Relaxed structures from a DFT study of interstitial H in amorphous In-Ga-Zn oxide (In:Ga:Zn = 1:2:1)

They can include metastable forms and reference structures, such as a clean host or a free molecule. Learned potentials proposed many of the starting structures, and made any amorphous part.

A periodic cell (Ga36HIn18O99Zn18, charge -1), relaxed in HSE06:
172
Lattice="12.8828 0 0 0 12.8828 0 0 0 12.8828" pbc="T T T"
O 11.214 0.107 0.101
O 0.015 10.561 0.053
O 3.695 5.645 0.278
O 3.309 2.661 0.568
Ga 1.126 9.2 0.648
O 12.764 5.163 0.79
O 9.337 6.894 0.844
Zn 4.73 1.325 0.899
Ga 4.589 7.233 0.854
In 1.739 6.28 0.986
O 6.38 6.688 1.119
In 8.18 10.485 1.085
In 10.943 8.172 1.22
O 10.229 10.144 1.177
O 8.663 1.861 1.328
Ga 9.214 3.672 1.309
Ga 6.213 4.804 1.431
Ga 2.275 11.963 1.404
Zn 12.196 1.028 1.576
O 2.373 10.159 1.558
Ga 5.276 11.261 1.655
O 0.211 8.059 1.768
O 6.957 12.032 1.788
O 3.966 12.544 1.889
O 3.207 7.493 2.028
O 7.873 4.63 2.129
O 1.007 0.08 2.24
O 5.871 1.648 2.432
Zn 3.289 3.735 2.367
Zn 8.138 6.933 2.357
Ga 7.537 0.891 2.483
O 10.64 3.785 2.458
Ga 12.484 4.37 2.477
O 5.252 9.639 2.459
O 1.758 4.918 2.616
O 12.88 2.58 2.842
O 4.967 4.736 2.803
O 8.017 9.062 2.78
Zn 3.396 9.158 2.951
O 11.137 0.448 3.278
O 11.02 8.066 3.327
Ga 1.377 1.544 3.441
Ga 12.781 8.578 3.542
O 3.03 2.247 3.577
Ga 6.432 9.081 3.866
Zn 12.608 11.95 3.868
Zn 4.697 1.336 3.961
In 10.598 2.349 4.021
O 12.321 5.43 3.991
O 8.826 6.437 4.044
O 0.535 10.218 3.987
O 8.131 12.869 3.988
O 10.734 10.834 4.085
O 8.509 2.633 4.187
Zn 8.235 4.504 4.23
Ga 5.168 5.739 4.34
O 5.422 7.577 4.375
In 9.585 9.181 4.43
In 1.516 5.771 4.484
Ga 9.844 12.33 4.475
Zn 10.726 6.237 4.675
O 0.967 7.707 4.768
O 0.841 0.566 4.882
O 3.37 9.534 4.858
O 5.97 10.576 4.941
O 6.643 5.178 5.322
O 3.544 5.857 5.298
O 3.969 12.722 5.317
O 7.734 8.804 5.417
O 5.729 1.972 5.559
O 9.998 0.829 5.726
In 7.82 1.254 5.7
Ga 4.288 10.939 5.65
O 11.237 3.13 5.824
O 1.406 4.174 5.787
In 1.375 9.503 5.85
O 10.336 7.849 5.983
Ga 2.184 0.28 6.085
O 9.367 5.085 6.124
In 8.164 6.802 6.071
In 4.038 7.801 6.095
O 9.038 11.203 6.117
Ga 7.274 10.717 6.236
Zn 6.408 3.647 6.546
O 1.774 11.446 6.51
Ga 12.786 3.697 6.65
Ga 4.962 0.836 6.841
O 6.56 12.544 6.811
O 3.175 1.615 6.914
In 3.062 3.689 6.867
Ga 11.266 1.319 7.019
O 12.594 9.632 7.131
O 0.098 2.006 7.321
O 7.798 2.566 7.332
O 2.638 8.668 7.336
Ga 10.057 4.022 7.416
O 4.871 4.121 7.544
O 5.41 7.262 7.532
Ga 11.106 8.618 7.45
O 4.388 10.771 7.479
O 11.424 12.403 7.564
O 11.856 4.844 7.753
Ga 9.826 11.479 7.786
O 7.042 10.012 7.92
In 0.312 11.491 8.029
H 1.426 0.265 8.154
O 10.317 2.331 8.231
O 8.038 7.124 8.162
Ga 6.641 8.326 8.396
O 10.169 9.823 8.53
O 1.93 3.81 8.621
Zn 5.25 5.599 8.641
Ga 3.191 9.95 8.721
O 5.109 0.735 8.766
In 5.898 11.609 8.781
O 11.204 7.432 8.904
O 8.811 12.499 8.94
In 8.537 1.677 9.102
O 9.415 4.548 9.138
In 1.081 1.781 9.158
Ga 12.061 5.864 9.243
O 1.854 11.067 9.331
Ga 8.304 5.919 9.532
O 0.922 6.359 9.73
Ga 2.283 5.066 9.871
O 6.684 5.151 9.93
O 3.884 5.957 10.009
O 2.881 8.547 9.983
O 5.982 8.307 10.106
O 4.439 10.673 10.133
Ga 4.387 1.552 10.246
O 12.732 12.836 10.323
O 12.492 2.718 10.364
In 10.926 8.861 10.424
O 0.07 9.358 10.367
O 2.59 1.384 10.526
Ga 1.239 8 10.547
O 6.919 11.189 10.535
O 4.592 3.34 10.629
Zn 10.352 3.534 10.552
Ga 4.303 7.625 10.62
Zn 8.836 11.48 10.629
O 7.34 2.149 10.676
O 11.515 5.19 10.89
O 10.098 1.67 11.043
Ga 6.42 3.661 10.967
O 8.825 6.758 11.063
In 0.837 11.243 11.103
O 10.461 10.676 11.218
Ga 11.874 1.16 11.38
Ga 5.942 9.752 11.448
O 2.043 4.351 11.553
Zn 3.879 11.837 11.553
O 4.987 0.698 11.845
In 0.05 3.964 12.001
Zn 6.614 12.549 11.996
Ga 10.217 6.052 12.125
O 11.271 7.641 12.117
Ga 3.847 4.034 12.25
O 4.711 8.293 12.266
Zn 2.001 1.5 12.366
O 1.582 7.829 12.379
O 2.21 12.303 12.442
O 9.747 4.268 12.534
Zn 7.711 7.411 12.532
O 7.447 9.268 12.492
O 8.436 12.178 12.486
Zn 9.296 0.986 12.643
O 5.845 3.963 12.747
O 5.276 11.038 12.707
O 0.139 1.969 12.799
Ga 11.115 11.171 12.851

A periodic cell (Ga36HIn18O99Zn18, charge -1), relaxed in r2SCAN:
172
Lattice="12.8828 0 0 0 12.8828 0 0 0 12.8828" pbc="T T T"
O 3.676 5.545 0.403
O 3.365 2.625 0.581
Ga 1.227 9.175 0.581
O 12.719 5.19 0.821
O 9.399 6.786 0.857
Ga 4.62 7.146 0.905
Zn 4.812 1.271 1.026
In 1.71 6.283 0.994
O 10.47 9.989 1.086
O 6.419 6.638 1.182
In 11.067 8.017 1.166
In 8.352 10.64 1.23
O 8.661 2.098 1.316
O 6.702 11.996 1.341
Zn 12.263 0.981 1.435
Ga 9.349 3.843 1.435
Ga 2.299 11.989 1.418
Ga 6.243 4.768 1.538
Ga 5.151 11.081 1.494
O 2.326 10.179 1.621
O 0.324 8.025 1.74
O 3.996 12.503 1.874
O 3.19 7.487 1.996
O 1.036 0.122 2.233
Zn 3.295 3.796 2.331
O 7.897 4.65 2.292
Zn 8.114 6.889 2.346
O 5.198 9.514 2.423
O 5.84 1.791 2.607
Ga 12.51 4.42 2.563
O 1.713 4.913 2.653
Ga 7.646 1.539 2.792
O 10.617 3.95 2.756
O 7.974 8.963 2.77
O 12.774 2.575 2.852
O 4.962 4.754 2.876
O 11.147 0.318 2.999
Zn 3.338 9.117 2.951
Ga 9.616 12.07 2.993
O 11.098 8.014 3.295
Ga 1.355 1.592 3.413
O 2.97 2.341 3.542
Ga 12.848 8.527 3.529
O 8.109 0.023 3.797
Ga 6.4 9.07 3.819
Zn 12.563 12.049 3.946
Zn 4.563 1.34 4.037
O 0.32 10.253 4.027
In 10.79 2.221 4.085
O 12.401 5.513 4.075
O 8.802 6.572 4.087
O 8.519 2.525 4.204
Zn 8.289 4.447 4.321
In 9.498 8.895 4.308
Ga 5.187 5.709 4.437
O 5.488 7.555 4.447
O 10.323 10.868 4.362
In 1.577 5.713 4.593
Zn 10.705 6.083 4.728
O 1.137 7.753 4.733
O 3.32 9.602 4.813
O 5.925 10.627 4.836
O 0.654 0.699 4.856
O 3.487 12.713 4.88
H 9.904 11.229 5.205
O 6.656 5.059 5.386
O 3.565 5.937 5.364
Ga 4.233 11.118 5.384
O 7.695 8.897 5.485
O 10.351 0.792 5.628
In 8.217 0.782 5.791
O 11.413 3.245 5.826
O 1.576 3.96 5.783
In 1.35 9.589 5.832
O 4.98 2.039 5.879
Ga 1.98 0.185 6.034
O 9.375 5.037 6.019
O 10.234 7.721 5.978
In 8.039 6.767 6.092
In 4.067 7.894 6.091
Ga 7.181 10.699 6.201
O 8.859 11.48 6.324
Zn 6.375 3.378 6.573
O 1.176 11.541 6.563
O 6.509 12.586 6.724
In 3.282 3.315 6.814
Ga 0.107 3.534 6.754
Ga 4.767 0.561 7.091
Ga 11.355 1.096 7.115
O 12.548 9.314 7.105
O 7.852 2.335 7.186
Ga 10.219 3.981 7.241
O 4.159 11.525 7.199
O 2.853 1.228 7.327
O 2.831 9.025 7.338
O 0.186 1.757 7.401
Ga 10.969 8.468 7.435
O 5.481 7.28 7.493
O 4.951 4.103 7.619
O 12.006 4.743 7.802
O 6.841 10.074 7.903
O 11.275 12.274 7.893
Ga 9.641 11.425 7.979
O 10.387 2.288 8.179
O 8.079 7.172 8.181
In 0.004 11.03 8.251
Ga 6.655 8.356 8.427
O 10.079 9.724 8.521
O 2.016 3.757 8.552
Zn 5.275 5.627 8.624
Ga 3.281 10.366 8.61
O 5.39 0.917 8.882
O 9.412 4.477 8.947
O 11.103 7.331 8.911
In 6.274 11.819 8.948
O 8.528 12.511 9.042
In 8.53 1.8 9.105
In 1.284 1.72 9.172
Ga 12.167 5.893 9.21
O 1.828 11.351 9.197
Ga 8.392 5.885 9.489
O 1.011 6.451 9.62
Ga 2.324 5.065 9.792
O 4.486 11.097 9.813
O 6.731 5.199 9.922
O 3.857 6.084 9.904
Zn 10.759 3.402 10.006
O 2.93 8.874 10.033
O 5.955 8.458 10.101
O 0.056 9.462 10.082
O 0.011 0.079 10.177
O 12.635 2.723 10.308
Ga 4.549 1.574 10.368
Ga 1.301 8.131 10.428
In 10.907 8.803 10.427
O 2.74 1.333 10.556
Ga 4.265 7.744 10.57
O 4.667 3.391 10.681
O 7.532 2.317 10.849
O 11.55 5.126 10.789
O 6.957 11.145 10.818
Zn 8.87 11.601 10.823
O 10.184 1.735 10.904
Ga 6.478 3.788 11.059
O 8.869 6.702 11.062
O 10.502 10.68 11.124
In 0.979 11.38 11.075
Ga 11.916 1.147 11.33
O 2.07 4.373 11.497
Zn 3.951 11.907 11.463
Ga 6.08 9.642 11.647
O 5.105 0.684 11.947
In 0.051 3.985 12.01
O 11.364 7.531 12.032
Ga 10.281 5.946 12.072
Zn 8.902 1.563 12.342
Ga 3.846 4.015 12.277
O 1.615 7.82 12.265
O 4.886 8.043 12.251
Zn 6.72 12.545 12.316
Zn 2.066 1.516 12.399
O 2.273 12.366 12.457
O 8.646 12.533 12.472
Zn 7.818 7.401 12.594
O 4.851 10.666 12.605
O 9.948 4.223 12.655
O 7.575 9.27 12.686
O 0.133 10.455 12.73
O 0.205 2.018 12.773
O 5.899 3.971 12.829
Ga 11.228 11.105 12.766
O 11.523 12.879 12.802

A periodic cell (Ga36HIn18O99Zn18, charge -1), relaxed in HSE06:
172
Lattice="12.8828 0 0 0 12.8828 0 0 0 12.8828" pbc="T T T"
O 3.659 5.531 0.409
O 3.369 2.619 0.577
Ga 1.208 9.177 0.569
O 12.755 5.173 0.833
O 9.396 6.804 0.857
Ga 4.611 7.125 0.885
Zn 4.806 1.26 1.031
In 1.71 6.29 1.01
O 10.473 9.989 1.063
O 6.41 6.641 1.184
In 11.052 8.033 1.157
In 8.354 10.653 1.246
O 8.659 2.107 1.321
O 6.692 11.988 1.324
Zn 12.261 0.979 1.446
Ga 9.359 3.842 1.446
Ga 2.29 11.982 1.395
Ga 6.25 4.776 1.533
Ga 5.149 11.079 1.482
O 2.3 10.178 1.614
O 0.304 8.034 1.729
O 3.984 12.489 1.845
O 3.191 7.494 1.973
O 1.043 0.124 2.22
Zn 3.303 3.805 2.338
O 7.904 4.657 2.282
Zn 8.12 6.891 2.35
O 5.196 9.542 2.445
O 5.849 1.781 2.609
Ga 12.522 4.41 2.571
O 1.726 4.928 2.67
Ga 7.654 1.553 2.803
O 10.633 3.927 2.759
O 7.968 8.955 2.787
O 12.786 2.569 2.862
O 4.98 4.762 2.88
Zn 3.34 9.123 2.932
O 11.142 0.321 3.024
Ga 9.609 12.069 3.001
O 11.088 8.027 3.281
Ga 1.363 1.582 3.405
O 2.972 2.336 3.531
Ga 12.835 8.532 3.518
O 8.115 0.046 3.814
Ga 6.4 9.073 3.825
Zn 4.568 1.35 4.046
O 0.308 10.249 4.029
Zn 12.57 12.053 3.95
In 10.783 2.221 4.101
O 12.409 5.503 4.078
O 8.815 6.563 4.091
O 8.527 2.538 4.206
Zn 8.287 4.458 4.323
In 9.496 8.892 4.306
Ga 5.195 5.724 4.44
O 10.3 10.859 4.375
O 5.5 7.565 4.463
In 1.578 5.721 4.597
Zn 10.718 6.089 4.731
O 1.114 7.75 4.723
O 3.324 9.594 4.807
O 0.686 0.688 4.853
O 5.937 10.607 4.865
O 3.511 12.695 4.869
H 9.888 11.216 5.214
O 3.562 5.976 5.334
O 6.663 5.075 5.391
Ga 4.243 11.103 5.383
O 7.718 8.886 5.5
O 10.343 0.813 5.652
In 8.218 0.771 5.803
O 11.42 3.242 5.837
O 1.589 3.993 5.816
In 1.355 9.577 5.813
O 4.981 2.024 5.889
Ga 2.013 0.162 6.018
O 9.39 5.04 6.027
O 10.25 7.729 5.976
In 8.077 6.769 6.09
In 4.067 7.898 6.089
Ga 7.197 10.685 6.219
O 8.862 11.483 6.338
O 1.199 11.525 6.542
Zn 6.364 3.375 6.57
O 6.514 12.569 6.74
In 3.267 3.286 6.839
Ga 0.111 3.544 6.757
Ga 4.774 0.55 7.093
Ga 11.354 1.118 7.131
O 12.561 9.315 7.094
O 7.825 2.303 7.195
O 4.153 11.525 7.19
O 2.855 1.218 7.31
Ga 10.237 3.998 7.253
O 2.829 9.034 7.318
O 0.18 1.78 7.421
Ga 10.986 8.472 7.433
O 5.432 7.302 7.526
O 4.925 4.122 7.577
O 12.014 4.752 7.807
O 6.841 10.064 7.912
O 11.297 12.283 7.891
Ga 9.663 11.436 7.981
O 10.37 2.299 8.185
O 8.052 7.154 8.171
In 0.018 11.03 8.209
Ga 6.643 8.348 8.427
O 10.108 9.737 8.511
O 2.022 3.747 8.569
Zn 5.253 5.62 8.617
Ga 3.267 10.366 8.598
O 5.377 0.895 8.887
O 9.433 4.503 8.947
O 11.12 7.347 8.913
In 6.259 11.803 8.943
O 8.545 12.511 9.04
In 8.526 1.786 9.099
In 1.258 1.746 9.193
Ga 12.162 5.897 9.22
O 1.807 11.336 9.19
Ga 8.373 5.876 9.485
O 1.008 6.445 9.629
Ga 2.319 5.063 9.801
O 4.47 11.094 9.795
O 6.723 5.167 9.891
O 3.852 6.075 9.918
Zn 10.746 3.413 10.024
O 2.936 8.852 10.014
O 5.967 8.451 10.11
O 0.073 9.456 10.078
O 0.016 0.108 10.197
O 12.628 2.745 10.322
Ga 4.535 1.561 10.367
Ga 1.312 8.125 10.428
In 10.946 8.824 10.418
O 2.728 1.338 10.543
Ga 4.275 7.74 10.558
O 4.667 3.371 10.691
O 7.544 2.331 10.83
O 11.555 5.139 10.801
O 6.947 11.136 10.8
Zn 8.864 11.598 10.82
O 10.192 1.749 10.919
Ga 6.47 3.78 11.052
O 8.831 6.66 11.073
O 10.502 10.679 11.117
In 0.96 11.393 11.058
Ga 11.915 1.162 11.35
O 2.067 4.36 11.496
Zn 3.955 11.889 11.463
Ga 6.09 9.634 11.648
O 5.097 0.672 11.937
In 0.053 3.993 12.016
O 11.327 7.545 12.025
Ga 10.264 5.954 12.068
O 4.884 8.028 12.242
Zn 8.897 1.562 12.344
Ga 3.841 4.006 12.278
O 1.602 7.819 12.268
Zn 6.709 12.521 12.303
Zn 2.062 1.514 12.391
O 2.263 12.352 12.436
O 8.632 12.542 12.452
Zn 7.816 7.413 12.599
O 4.853 10.646 12.599
O 9.97 4.241 12.68
O 7.575 9.284 12.699
O 0.13 10.457 12.702
O 0.2 2.027 12.772
O 5.901 3.996 12.819
Ga 11.225 11.11 12.756
O 11.522 12.881 12.81
